Relaxed surfaces of Al10Ge2O19 (Cmc21)

Miller indices refer to the conventional cell with roughly a = 5.9 Å, b = 30.9 Å, c = 7.8 Å. A slab's termination, or an adsorbate's site, needn't be the most stable one. Unless it was free, the lattice is the bulk crystal's, which may come from another functional.

A (110) slab (40 Al, 8 Ge and 76 O atoms), relaxed in RPBE:
124
Lattice="7.9054 0 0 0 15.853 0 0 0 25.374" pbc="T T F"
O 4.379 5.259 6.417
O 1.899 3.991 6.882
O 5.205 10.136 6.874
Al 3.583 3.907 7.122
O 0.014 12.283 7.253
Al 6.57 11.134 7.526
O 4.141 14.514 7.602
O 6.731 4.743 7.652
Al 0.647 4.849 7.718
Al 5.354 5.891 7.675
O 1.116 0.253 7.85
O 0.956 6.611 8.035
O 6.047 7.544 7.995
Al 2.645 15.282 8.13
O 4.66 2.879 8.195
O 3.232 8.203 8.212
Ge 4.776 8.997 8.152
Al 7.756 8.068 8.428
O 7.288 9.814 8.537
Al 6.538 3.272 8.8
O 5.743 12.072 8.848
Ge 0.296 13.179 8.766
Al 5.136 13.823 8.862
O 6.919 14.489 8.937
O 0.437 3.684 9.109
O 1.909 13.852 9.123
Al 7.869 0.255 9.193
O 4.141 5.809 9.156
O 6.574 1.536 9.332
Al 2.435 7.03 9.396
O 3.291 0.385 9.574
Al 4.359 1.776 9.765
O 0.89 8.1 9.872
O 4.93 9.707 9.881
Al 6.423 10.941 10.197
O 0.144 12.004 10.21
O 3.105 3.288 10.252
O 5.929 3.982 10.448
Al 1.409 3.909 10.528
Ge 4.253 4.655 10.541
O 4.342 13.953 10.484
O 1.97 5.634 10.688
Al 2.624 14.943 10.817
O 0.811 15.799 10.822
O 3.065 7.839 11.113
Al 3.835 9.428 11.267
Ge 0.95 8.948 11.398
O 4.939 1.789 11.497
O 7.285 9.777 11.491
O 2.189 10.338 11.502
O 5.631 11.64 11.748
Al 1.169 11.976 11.685
Al 6.527 2.691 11.878
O 0.369 3.449 11.868
O 2.054 13.435 11.947
Al 5.252 13.451 11.925
O 4.191 5.431 12.166
O 6.73 14.27 12.206
Al 2.479 6.442 12.325
Al 7.835 15.585 12.422
O 3.175 15.673 12.443
O 0.917 7.657 12.639
O 4.869 9.318 12.735
O 7.128 1.302 12.931
Al 3.882 1.389 12.952
Al 6.432 10.532 13.049
O 2.777 2.705 13.168
O 0.238 11.544 13.208
Al 1.299 3.524 13.449
O 6.006 3.539 13.427
O 4.321 13.526 13.506
Al 2.574 14.284 13.496
O 1.679 5.334 13.626
Al 5.121 4.998 13.689
O 6.142 6.636 13.872
O 3.332 7.198 13.883
O 0.986 15.186 13.877
Ge 4.902 8.027 13.976
Al 7.788 7.547 14.107
O 7.017 9.136 14.261
O 4.764 1.176 14.552
Al 6.577 2.032 14.557
O 5.922 11.341 14.686
Ge 0.301 12.32 14.833
Al 5.362 13.066 14.847
O 0.389 3.022 14.89
O 1.976 12.993 14.926
O 7.058 13.687 15.122
O 4.096 4.971 15.164
Al 2.471 6.034 15.177
O 0.977 7.268 15.493
O 4.843 8.874 15.502
Al 0.407 15.199 15.609
O 7.244 0.737 15.8
Al 6.388 9.944 15.978
O 2.622 15.439 16.042
Al 3.917 0.867 16.181
O 0.189 11.166 16.218
O 5.862 3.123 16.251
O 4.389 13.29 16.265
O 2.966 2.485 16.437
Al 1.183 3.151 16.512
O 1.79 4.903 16.526
Ge 4.249 3.796 16.608
Al 2.586 13.703 16.574
O 3.335 7.16 16.837
Al 3.803 8.907 16.946
Al 6.598 1.692 17.244
Ge 0.823 7.977 17.222
O 7.185 8.772 17.162
O 0.707 14.096 17.18
O 4.909 10.364 17.34
O 2.095 9.43 17.379
O 5.069 0.868 17.524
Al 1.401 11.084 17.699
Al 4.6 12.126 17.656
O 2.779 12.231 17.722
O 0.188 2.46 17.772
Al 2.617 5.84 17.848
O 3.966 4.691 18.121
Al 7.536 13.068 18.252
O 1.252 6.839 18.5
O 5.852 12.984 18.492
O 0.427 11.715 18.957

A (110) slab with H added as an adsorbate (40 Al, 8 Ge, 1 H and 76 O atoms), relaxed in RPBE with the first 85 atoms held:
125
Lattice="7.9054 0 0 0 15.853 0 0 0 25.374" pbc="T T F"
O 4.379 5.259 5.167
O 1.899 3.991 5.632
O 5.205 10.136 5.624
Al 3.583 3.907 5.872
O 0.014 12.283 6.003
Al 6.57 11.134 6.276
O 6.731 4.743 6.402
Al 5.354 5.891 6.425
O 4.141 14.514 6.352
Al 0.647 4.849 6.468
O 1.116 0.253 6.6
O 6.047 7.544 6.745
O 0.956 6.611 6.785
O 4.66 2.879 6.945
Ge 4.776 8.997 6.902
Al 2.645 15.282 6.88
O 3.232 8.203 6.962
Al 7.756 8.068 7.178
O 7.288 9.814 7.287
Ge 0.296 13.179 7.516
Al 6.538 3.272 7.55
O 5.743 12.072 7.598
Al 5.136 13.823 7.612
O 6.919 14.489 7.687
Al 7.869 0.255 7.943
O 0.437 3.684 7.859
O 4.141 5.809 7.906
O 1.909 13.852 7.873
O 6.574 1.536 8.082
Al 2.435 7.03 8.146
O 3.291 0.385 8.324
Al 4.359 1.776 8.515
O 0.89 8.1 8.622
O 4.93 9.707 8.631
Al 6.423 10.941 8.947
O 3.105 3.288 9.002
O 0.144 12.004 8.96
O 5.929 3.982 9.198
O 4.342 13.953 9.234
Al 1.409 3.909 9.278
Ge 4.253 4.655 9.291
O 1.97 5.634 9.438
Al 2.624 14.943 9.567
O 0.811 15.799 9.572
O 3.065 7.839 9.863
Al 3.835 9.428 10.017
Ge 0.95 8.948 10.148
O 4.939 1.789 10.247
O 7.285 9.777 10.241
O 2.189 10.338 10.252
Al 1.169 11.976 10.435
O 5.631 11.64 10.498
Al 6.527 2.691 10.628
O 0.369 3.449 10.618
O 2.054 13.435 10.697
Al 5.252 13.451 10.675
O 4.191 5.431 10.916
O 6.73 14.27 10.956
Al 2.479 6.442 11.075
Al 7.835 15.585 11.172
O 3.175 15.673 11.193
O 0.917 7.657 11.389
O 4.869 9.318 11.485
O 7.128 1.302 11.681
Al 3.882 1.389 11.702
Al 6.432 10.532 11.799
O 2.777 2.705 11.918
O 0.238 11.544 11.958
Al 1.299 3.524 12.199
O 6.006 3.539 12.177
Al 2.574 14.284 12.246
O 4.321 13.526 12.256
Al 5.121 4.998 12.439
O 1.679 5.334 12.376
O 6.142 6.636 12.622
O 3.332 7.198 12.633
O 0.986 15.186 12.627
Ge 4.902 8.027 12.726
Al 7.788 7.547 12.857
O 7.017 9.136 13.011
O 4.764 1.176 13.302
Al 6.577 2.032 13.307
O 5.922 11.341 13.436
O 0.389 3.022 13.64
Ge 0.301 12.32 13.583
Al 5.341 13.038 13.589
O 1.974 13.03 13.682
O 4.121 4.969 13.93
Al 2.465 6.082 13.931
O 7.027 13.7 13.862
O 0.956 7.25 14.256
O 4.821 8.895 14.259
Al 0.307 15.133 14.317
O 7.211 0.723 14.571
Al 6.36 9.939 14.729
Al 3.855 0.911 14.835
O 2.687 15.448 14.84
O 0.176 11.234 15.025
O 4.387 13.302 15.015
O 5.784 2.992 15.085
O 2.993 2.477 15.241
Al 1.224 3.182 15.25
O 1.841 4.895 15.289
Al 2.577 13.71 15.322
Ge 4.229 3.872 15.401
O 3.326 7.162 15.586
Al 3.797 8.921 15.714
O 7.148 8.795 15.931
O 0.686 14.138 15.909
Al 6.714 1.727 15.988
Ge 0.789 7.987 15.999
O 4.912 10.407 16.099
O 2.104 9.457 16.173
O 5.116 0.76 16.324
Al 4.599 12.152 16.419
O 0.262 2.478 16.541
Al 1.413 11.097 16.494
O 2.774 12.289 16.515
Al 2.613 5.881 16.64
H 5.157 15.722 16.72
O 3.961 4.715 16.945
Al 7.53 13.06 16.958
O 5.835 13.117 17.222
O 1.232 6.827 17.284
O 0.414 11.751 17.735

A (110) slab with H added as an adsorbate (40 Al, 8 Ge, 1 H and 76 O atoms), relaxed in RPBE with the first 85 atoms held:
125
Lattice="7.9054 0 0 0 15.853 0 0 0 25.374" pbc="T T F"
O 4.379 5.259 5.167
O 1.899 3.991 5.632
O 5.205 10.136 5.624
Al 3.583 3.907 5.872
O 0.014 12.283 6.003
Al 6.57 11.134 6.276
O 6.731 4.743 6.402
Al 5.354 5.891 6.425
O 4.141 14.514 6.352
Al 0.647 4.849 6.468
O 1.116 0.253 6.6
O 6.047 7.544 6.745
O 0.956 6.611 6.785
O 4.66 2.879 6.945
Ge 4.776 8.997 6.902
Al 2.645 15.282 6.88
O 3.232 8.203 6.962
Al 7.756 8.068 7.178
O 7.288 9.814 7.287
Ge 0.296 13.179 7.516
Al 6.538 3.272 7.55
O 5.743 12.072 7.598
Al 5.136 13.823 7.612
O 6.919 14.489 7.687
Al 7.869 0.255 7.943
O 0.437 3.684 7.859
O 4.141 5.809 7.906
O 1.909 13.852 7.873
O 6.574 1.536 8.082
Al 2.435 7.03 8.146
O 3.291 0.385 8.324
Al 4.359 1.776 8.515
O 0.89 8.1 8.622
O 4.93 9.707 8.631
Al 6.423 10.941 8.947
O 3.105 3.288 9.002
O 0.144 12.004 8.96
O 5.929 3.982 9.198
O 4.342 13.953 9.234
Al 1.409 3.909 9.278
Ge 4.253 4.655 9.291
O 1.97 5.634 9.438
Al 2.624 14.943 9.567
O 0.811 15.799 9.572
O 3.065 7.839 9.863
Al 3.835 9.428 10.017
Ge 0.95 8.948 10.148
O 4.939 1.789 10.247
O 7.285 9.777 10.241
O 2.189 10.338 10.252
Al 1.169 11.976 10.435
O 5.631 11.64 10.498
Al 6.527 2.691 10.628
O 0.369 3.449 10.618
O 2.054 13.435 10.697
Al 5.252 13.451 10.675
O 4.191 5.431 10.916
O 6.73 14.27 10.956
Al 2.479 6.442 11.075
Al 7.835 15.585 11.172
O 3.175 15.673 11.193
O 0.917 7.657 11.389
O 4.869 9.318 11.485
O 7.128 1.302 11.681
Al 3.882 1.389 11.702
Al 6.432 10.532 11.799
O 2.777 2.705 11.918
O 0.238 11.544 11.958
Al 1.299 3.524 12.199
O 6.006 3.539 12.177
Al 2.574 14.284 12.246
O 4.321 13.526 12.256
Al 5.121 4.998 12.439
O 1.679 5.334 12.376
O 6.142 6.636 12.622
O 3.332 7.198 12.633
O 0.986 15.186 12.627
Ge 4.902 8.027 12.726
Al 7.788 7.547 12.857
O 7.017 9.136 13.011
O 4.764 1.176 13.302
Al 6.577 2.032 13.307
O 5.922 11.341 13.436
O 0.389 3.022 13.64
Ge 0.301 12.32 13.583
Al 5.337 13.064 13.604
O 2.025 13.052 13.67
O 4.1 4.983 13.922
Al 2.471 6.026 13.918
O 6.989 13.749 13.897
O 0.971 7.265 14.245
O 4.798 8.892 14.249
Al 0.312 15.169 14.324
O 7.239 0.761 14.559
Al 6.306 9.959 14.776
O 2.692 15.455 14.845
Al 3.945 0.88 14.949
O 5.87 3.147 15.014
O 4.372 13.225 15.049
O 2.98 2.5 15.195
Al 1.193 3.146 15.255
O 1.78 4.906 15.27
Al 2.576 13.733 15.313
Ge 4.255 3.809 15.368
O 3.296 7.166 15.596
O 7.771 11.366 15.623
Al 3.743 8.896 15.685
O 7.119 8.718 15.892
O 0.7 14.1 15.904
Al 6.615 1.719 16.006
Ge 0.764 7.943 15.962
O 4.824 10.327 16.133
O 2.026 9.44 16.153
O 5.091 0.899 16.303
Al 4.556 12.093 16.439
O 0.204 2.483 16.534
Al 2.591 5.834 16.597
Al 1.401 11.074 16.572
O 2.735 12.248 16.567
Al 7.444 12.923 16.686
O 3.955 4.71 16.88
O 1.219 6.832 17.257
O 5.85 12.858 17.302
O 0.537 11.892 17.982
H 1.095 12.34 18.637

A (110) slab with H added as an adsorbate (40 Al, 8 Ge, 1 H and 76 O atoms, net moment 1 μB), relaxed in RPBE with the first 85 atoms held:
125
Lattice="7.9054 0 0 0 15.853 0 0 0 25.374" pbc="T T F"
O 4.379 5.259 5.167
O 1.899 3.991 5.632
O 5.205 10.136 5.624
Al 3.583 3.907 5.872
O 0.014 12.283 6.003
Al 6.57 11.134 6.276
O 6.731 4.743 6.402
Al 5.354 5.891 6.425
O 4.141 14.514 6.352
Al 0.647 4.849 6.468
O 1.116 0.253 6.6
O 6.047 7.544 6.745
O 0.956 6.611 6.785
O 4.66 2.879 6.945
Ge 4.776 8.997 6.902
Al 2.645 15.282 6.88
O 3.232 8.203 6.962
Al 7.756 8.068 7.178
O 7.288 9.814 7.287
Ge 0.296 13.179 7.516
Al 6.538 3.272 7.55
O 5.743 12.072 7.598
Al 5.136 13.823 7.612
O 6.919 14.489 7.687
Al 7.869 0.255 7.943
O 0.437 3.684 7.859
O 4.141 5.809 7.906
O 1.909 13.852 7.873
O 6.574 1.536 8.082
Al 2.435 7.03 8.146
O 3.291 0.385 8.324
Al 4.359 1.776 8.515
O 0.89 8.1 8.622
O 4.93 9.707 8.631
Al 6.423 10.941 8.947
O 3.105 3.288 9.002
O 0.144 12.004 8.96
O 5.929 3.982 9.198
O 4.342 13.953 9.234
Al 1.409 3.909 9.278
Ge 4.253 4.655 9.291
O 1.97 5.634 9.438
Al 2.624 14.943 9.567
O 0.811 15.799 9.572
O 3.065 7.839 9.863
Al 3.835 9.428 10.017
Ge 0.95 8.948 10.148
O 4.939 1.789 10.247
O 7.285 9.777 10.241
O 2.189 10.338 10.252
Al 1.169 11.976 10.435
O 5.631 11.64 10.498
Al 6.527 2.691 10.628
O 0.369 3.449 10.618
O 2.054 13.435 10.697
Al 5.252 13.451 10.675
O 4.191 5.431 10.916
O 6.73 14.27 10.956
Al 2.479 6.442 11.075
Al 7.835 15.585 11.172
O 3.175 15.673 11.193
O 0.917 7.657 11.389
O 4.869 9.318 11.485
O 7.128 1.302 11.681
Al 3.882 1.389 11.702
Al 6.432 10.532 11.799
O 2.777 2.705 11.918
O 0.238 11.544 11.958
Al 1.299 3.524 12.199
O 6.006 3.539 12.177
Al 2.574 14.284 12.246
O 4.321 13.526 12.256
Al 5.121 4.998 12.439
O 1.679 5.334 12.376
O 6.142 6.636 12.622
O 3.332 7.198 12.633
O 0.986 15.186 12.627
Ge 4.902 8.027 12.726
Al 7.788 7.547 12.857
O 7.017 9.136 13.011
O 4.764 1.176 13.302
Al 6.577 2.032 13.307
O 5.922 11.341 13.436
O 0.389 3.022 13.64
Ge 0.301 12.32 13.583
Al 5.333 13.056 13.605
O 2.02 13.061 13.662
O 4.1 4.982 13.922
Al 2.471 6.027 13.92
O 6.989 13.743 13.878
O 0.969 7.26 14.244
O 4.79 8.898 14.247
Al 0.305 15.162 14.322
O 7.237 0.757 14.559
Al 6.308 9.968 14.8
O 2.684 15.451 14.861
Al 3.942 0.876 14.952
O 5.869 3.145 15.014
O 4.365 13.215 15.05
O 2.979 2.497 15.195
Al 1.193 3.144 15.255
O 1.778 4.903 15.27
Al 2.564 13.723 15.311
Ge 4.255 3.808 15.367
O 3.287 7.163 15.593
Al 3.729 8.895 15.679
O 7.702 11.32 15.687
O 7.095 8.677 15.888
O 0.678 14.074 15.9
Al 6.613 1.716 16.005
Ge 0.75 7.929 15.964
O 4.807 10.32 16.143
O 2.006 9.433 16.153
O 5.09 0.897 16.303
Al 4.536 12.085 16.442
O 0.203 2.48 16.533
Al 2.587 5.83 16.597
Al 1.368 11.063 16.578
O 2.712 12.232 16.55
Al 7.417 12.905 16.705
O 3.953 4.708 16.879
O 1.214 6.823 17.259
O 5.819 12.857 17.319
O 0.537 11.905 18
H 1.115 12.368 18.626

A (021) slab (40 Al, 8 Ge and 76 O atoms), relaxed in r2SCAN with the first 71 atoms held:
124
Lattice="5.866 0 0 -2.933 17.1101 0 0 0 27.7446" pbc="T T F"
Al 1.45 6.102 9.052
Al 4.416 6.102 9.052
O -1.461 11.365 9.087
O 1.461 11.365 9.087
O 1.435 0.671 9.296
O 4.431 0.671 9.296
O 0 15.041 9.28
O 2.933 15.212 9.4
Ge 2.933 8.752 9.735
Ge 2.933 16.927 9.928
O 2.933 5.222 10.023
O 1.498 7.738 10.053
O 4.368 7.738 10.053
Al 2.933 0.891 10.272
O 0 5.597 10.259
O 2.933 2.747 10.395
Al 0 8.397 10.806
Al 0 14.321 10.835
O 2.933 10.021 10.899
O 2.933 12.53 10.95
O 0 10.08 10.985
Al -1.426 11.394 10.955
Al 1.426 11.394 10.955
O 0 12.58 10.981
Al 2.933 14.24 10.997
Al 2.933 4.212 11.485
O 0 0.009 11.639
O 2.933 0.044 11.737
O -1.461 14.864 11.658
O 1.461 14.864 11.658
Ge 0 5.581 12.031
O 1.488 4.678 12.382
O 4.378 4.678 12.382
O 0 7.402 12.377
O -1.485 11.314 12.844
O 1.485 11.314 12.844
Al -1.426 16.356 12.782
Al 1.426 16.356 12.782
O 2.933 15.683 13.697
O 1.448 0.819 13.83
O 4.418 0.819 13.83
Al 0 11.472 13.763
Al 2.933 11.461 13.759
O 0 15.679 13.755
O 2.933 3.219 13.981
O 0 3.221 14.234
O 0 5.643 14.158
Al 0 7.42 14.204
Al 1.483 4.341 14.297
Al 4.383 4.341 14.297
Al 0 1.472 14.488
Al 2.933 1.468 14.499
O 2.933 5.613 14.6
O 0 12.854 14.741
O 0 10.022 14.872
O 2.933 10.225 15.022
O 2.933 12.85 14.951
O 1.445 7.871 15.108
O 4.421 7.871 15.108
Al 0 14.535 15.077
Al 2.933 14.713 15.106
Ge 2.933 7.055 15.632
Al -1.45 9.616 15.964
Al 1.45 9.616 15.964
O -1.461 14.879 15.999
O 1.461 14.879 15.999
O 2.933 1.445 16.192
O 1.435 4.185 16.209
O 4.431 4.185 16.209
O 0 1.617 16.312
Ge 2.933 12.266 16.648
O 1.466 7.766 5.959
O 4.401 7.778 5.961
Al -1.319 12.687 6.567
O 0.027 11.74 6.736
O 3.028 12.011 6.696
Al 0.002 7.918 6.791
Al 2.932 7.891 6.765
O 1.487 14.631 6.841
O -1.408 14.436 6.912
O 0.002 2.252 7.142
O -0.009 16.984 7.056
O -2.888 16.927 7.258
Al 4.416 0.915 7.446
Al 1.475 0.944 7.456
Al 0.001 4.012 7.493
Al 2.934 15.113 7.503
Al 0.08 15.2 7.574
O 2.943 2.154 7.653
O 0.001 6.225 7.875
O 2.934 6.659 8.118
O 0.007 9.083 8.089
O 2.928 9.298 8.054
Al 2.905 11.126 8.144
Al 0.017 10.8 8.202
O 1.472 4.304 8.282
O 4.396 4.309 8.281
Ge 2.936 3.548 8.77
Ge 0.024 3.348 16.792
O 2.933 8.814 16.929
O -1.48 11.328 16.963
O 1.478 11.33 16.966
O -0.001 9.089 17.078
Al 2.917 4.572 17.178
O 2.918 6.346 17.292
Al 2.836 0.66 17.746
O 2.931 13.58 17.837
Al -1.434 14.835 17.786
Al 1.41 14.823 17.781
Al -0.003 11.776 17.928
Al 0.012 0.606 17.995
O 0.002 15.998 17.996
O -0.009 13.57 18.099
O 2.888 15.954 18.077
Al 2.928 7.892 18.446
O -0.091 3.533 18.509
O 1.466 1.133 18.641
O 4.327 1.209 18.672
O 2.958 3.863 18.728
Ge -0.004 8.97 18.867
Al 4.276 2.901 19.018
O 1.442 8.101 19.286
O 4.42 8.091 19.281
O -0.007 10.678 19.281

A (021) slab (40 Al, 8 Ge and 76 O atoms), relaxed in r2SCAN with the first 37 atoms held:
124
Lattice="5.866 0 0 -2.933 17.1101 0 0 0 27.7446" pbc="T T F"
O 1.466 7.766 5.959
O 4.401 7.778 5.961
Al -1.319 12.687 6.567
O 0.027 11.74 6.735
O 3.028 12.011 6.696
Al 0.002 7.918 6.79
Al 2.932 7.891 6.765
O 1.487 14.631 6.841
O -1.408 14.436 6.911
O 0.002 2.252 7.142
O -0.009 16.984 7.056
O -2.888 16.927 7.258
Al 4.416 0.915 7.446
Al 1.475 0.944 7.456
Al 0.001 4.012 7.492
Al 2.934 15.113 7.502
Al 0.08 15.2 7.574
O 2.943 2.154 7.653
O 0.001 6.225 7.875
O 2.934 6.659 8.118
O 0.007 9.083 8.088
O 2.928 9.298 8.053
Al 2.905 11.126 8.143
Al 0.017 10.8 8.202
O 1.472 4.304 8.281
O 4.396 4.309 8.281
Ge 2.936 3.548 8.77
Al 1.45 6.102 9.051
Al 4.416 6.102 9.051
O -1.461 11.365 9.087
O 1.461 11.365 9.087
O 1.435 0.671 9.296
O 4.431 0.671 9.296
O 0 15.041 9.279
O 2.933 15.212 9.4
Ge 2.933 8.752 9.735
Ge 2.933 16.927 9.928
O 2.936 5.195 10.074
O 1.517 7.693 10.079
O 4.351 7.695 10.075
Al 2.932 0.893 10.29
O 0.001 5.543 10.266
O 2.937 2.718 10.417
Al 0.001 8.393 10.728
Al 0 14.324 10.833
O 2.934 10.017 10.908
Al -1.43 11.394 10.93
Al 1.429 11.396 10.927
O 2.933 12.548 10.941
O 0 10.074 10.988
O -0.001 12.592 10.982
Al 2.933 14.248 10.994
Al 2.939 4.195 11.518
O 0.002 0.066 11.641
O -1.463 14.908 11.649
O 1.463 14.909 11.647
O 2.933 0.095 11.772
Ge 0.004 5.523 12.035
O -0.001 7.332 12.344
O 1.474 4.571 12.436
O 4.403 4.568 12.44
O -1.493 11.349 12.808
O 1.487 11.355 12.81
Al -1.428 16.392 12.782
Al 1.427 16.393 12.781
Al -0.004 11.498 13.708
Al 2.931 11.496 13.711
O -0.001 15.717 13.739
O 2.931 15.698 13.691
O 1.456 0.797 13.948
O 4.419 0.804 13.929
O 2.939 3.164 14.164
O 0.007 5.599 14.208
Al -0.001 7.388 14.157
Al 1.509 4.334 14.376
Al 4.374 4.33 14.387
O 0.017 3.172 14.483
Al 0.002 1.396 14.638
O 2.935 5.604 14.621
O -0.018 12.912 14.65
Al 2.941 1.414 14.673
O -0.002 10.076 14.798
O 2.928 12.88 14.936
O 1.469 7.905 14.968
O 4.395 7.903 14.968
O 2.93 10.323 15.021
Al -0.013 14.557 15.007
Al 2.923 14.688 15.063
Ge 2.931 7.118 15.592
Al -1.422 9.615 15.902
Al 1.417 9.615 15.903
O -1.464 14.933 15.978
O 1.441 14.914 15.969
O 1.484 4.181 16.306
O 4.411 4.176 16.288
O 2.977 1.213 16.38
O -0.009 1.508 16.489
Ge 2.929 12.146 16.589
Ge 0.036 3.302 16.8
O 2.931 8.774 16.83
O -1.466 11.25 16.935
O 1.455 11.254 16.935
O -0.003 9.014 16.994
Al 2.937 4.585 17.273
O 2.927 6.365 17.257
Al 1.409 14.759 17.749
O 2.926 13.492 17.753
Al -1.446 14.774 17.76
Al -0.007 11.733 17.905
Al 2.842 0.539 17.962
O -0.016 13.493 18.032
Al 0.013 0.531 18.147
O 0 15.884 18.109
O 2.88 15.867 18.124
Al 2.93 7.865 18.384
O -0.068 3.463 18.527
O 1.464 1.013 18.842
O 3.01 3.878 18.822
Ge -0.003 8.926 18.801
O 4.333 1.142 18.854
Al 4.302 2.859 19.074
O 1.447 8.076 19.218
O 4.416 8.068 19.216
O -0.006 10.619 19.236

A (021) slab with H2O added as an adsorbate (40 Al, 8 Ge, 2 H and 77 O atoms), relaxed in r2SCAN with the first 36 atoms held:
127
Lattice="5.866 0 0 -2.933 17.1101 0 0 0 27.7446" pbc="T T F"
O 1.442 8.101 5.959
O 4.42 8.091 5.964
O -0.007 10.678 5.964
Al 4.276 2.901 6.227
Ge -0.004 8.97 6.378
O 2.958 3.863 6.517
O 1.466 1.133 6.604
O 4.327 1.209 6.573
O -0.091 3.533 6.736
Al 2.928 7.892 6.799
O -0.009 13.57 7.146
O 0.002 15.998 7.249
O 2.888 15.954 7.168
Al 0.012 0.606 7.25
Al -0.003 11.776 7.317
O 2.931 13.58 7.408
Al 2.836 0.66 7.499
Al -1.434 14.835 7.459
Al 1.41 14.823 7.464
O 2.918 6.346 7.953
Al 2.917 4.572 8.067
O -0.001 9.089 8.167
O 2.933 8.814 8.316
O -1.48 11.328 8.282
O 1.478 11.33 8.279
Ge 0.024 3.348 8.453
Ge 2.933 12.266 8.597
O 0 1.617 8.933
O 1.435 4.185 9.036
O 4.431 4.185 9.036
O 2.933 1.445 9.053
O -1.461 14.879 9.246
O 1.461 14.879 9.246
Al -1.45 9.616 9.281
Al 1.45 9.616 9.281
Ge 2.933 7.055 9.613
O 1.469 7.893 10.17
O 4.399 7.89 10.166
O 2.932 10.287 10.232
Al 0.001 14.552 10.228
Al 2.932 14.687 10.184
O 2.932 12.878 10.301
O -0.001 10.079 10.399
O 2.931 5.602 10.628
O 0 12.915 10.615
Al 0 1.493 10.755
Al 2.935 1.528 10.754
O 0.004 5.622 10.94
O 0.005 3.22 11.009
Al 1.463 4.396 10.966
Al 4.406 4.395 10.951
Al 0.001 7.392 11.028
O 2.933 3.249 11.297
O 1.452 0.822 11.382
O 4.416 0.825 11.388
Al -0.003 11.475 11.513
Al 2.931 11.472 11.52
O 0.001 15.709 11.513
O 2.929 15.683 11.566
O -1.488 11.389 12.466
O 1.483 11.385 12.467
Al -1.426 16.411 12.466
Al 1.424 16.411 12.471
O -0.004 7.388 12.808
O 1.464 4.74 12.878
O 4.407 4.74 12.87
Ge 0.001 5.705 13.277
O 2.937 0.12 13.49
O 0.007 0.088 13.572
O -1.468 14.968 13.646
Al 2.939 4.296 13.735
O 1.456 14.977 13.671
Al -1.43 11.514 14.347
Al 1.421 11.511 14.343
Al 2.93 14.323 14.3
O 2.941 10.147 14.429
O -0.011 10.225 14.438
O 2.93 12.624 14.354
O -0.005 12.702 14.353
Al -0.012 14.442 14.494
O 2.955 2.824 14.85
Al 2.957 0.993 14.935
O 0 5.622 15.042
O 2.937 5.297 15.229
O 1.51 7.771 15.231
Al 0.003 8.728 15.25
O 4.358 7.775 15.258
Ge -2.904 16.97 15.274
Ge 2.929 8.786 15.459
O 1.45 0.743 15.899
O 4.457 0.712 15.913
O 2.945 15.292 15.9
O -0.073 15.167 16.047
Al 1.452 6.092 16.209
Al 4.421 6.094 16.216
O -1.488 11.548 16.3
O 1.477 11.511 16.256
Ge 2.943 3.62 16.529
O 1.418 4.362 17.016
O 4.46 4.377 17.022
O 0.02 9.275 17.007
Al 0.016 11.071 17.086
O 2.92 6.697 17.235
O 2.912 9.361 17.169
Al 2.897 11.207 17.189
O 0.017 6.62 17.27
O 2.96 2.175 17.575
Al 1.482 0.945 17.747
Al 0.074 15.237 17.741
Al 4.451 0.922 17.76
Al 2.932 15.139 17.754
O 0.021 2.121 18.006
Al 0.006 3.881 18.033
O -2.863 16.887 18.008
O 0.016 17.005 18.214
Al -0.066 8.058 18.281
Al 3.014 8.021 18.378
O -1.425 14.408 18.393
O 1.491 14.551 18.378
O -0.012 11.721 18.679
O 3.037 11.874 18.751
Al -1.368 12.698 18.812
O 1.457 8.105 19.26
O 4.433 8.098 19.284
O 0.014 4.462 19.629
H -0.313 5.316 19.901
H 1.404 8.496 20.136
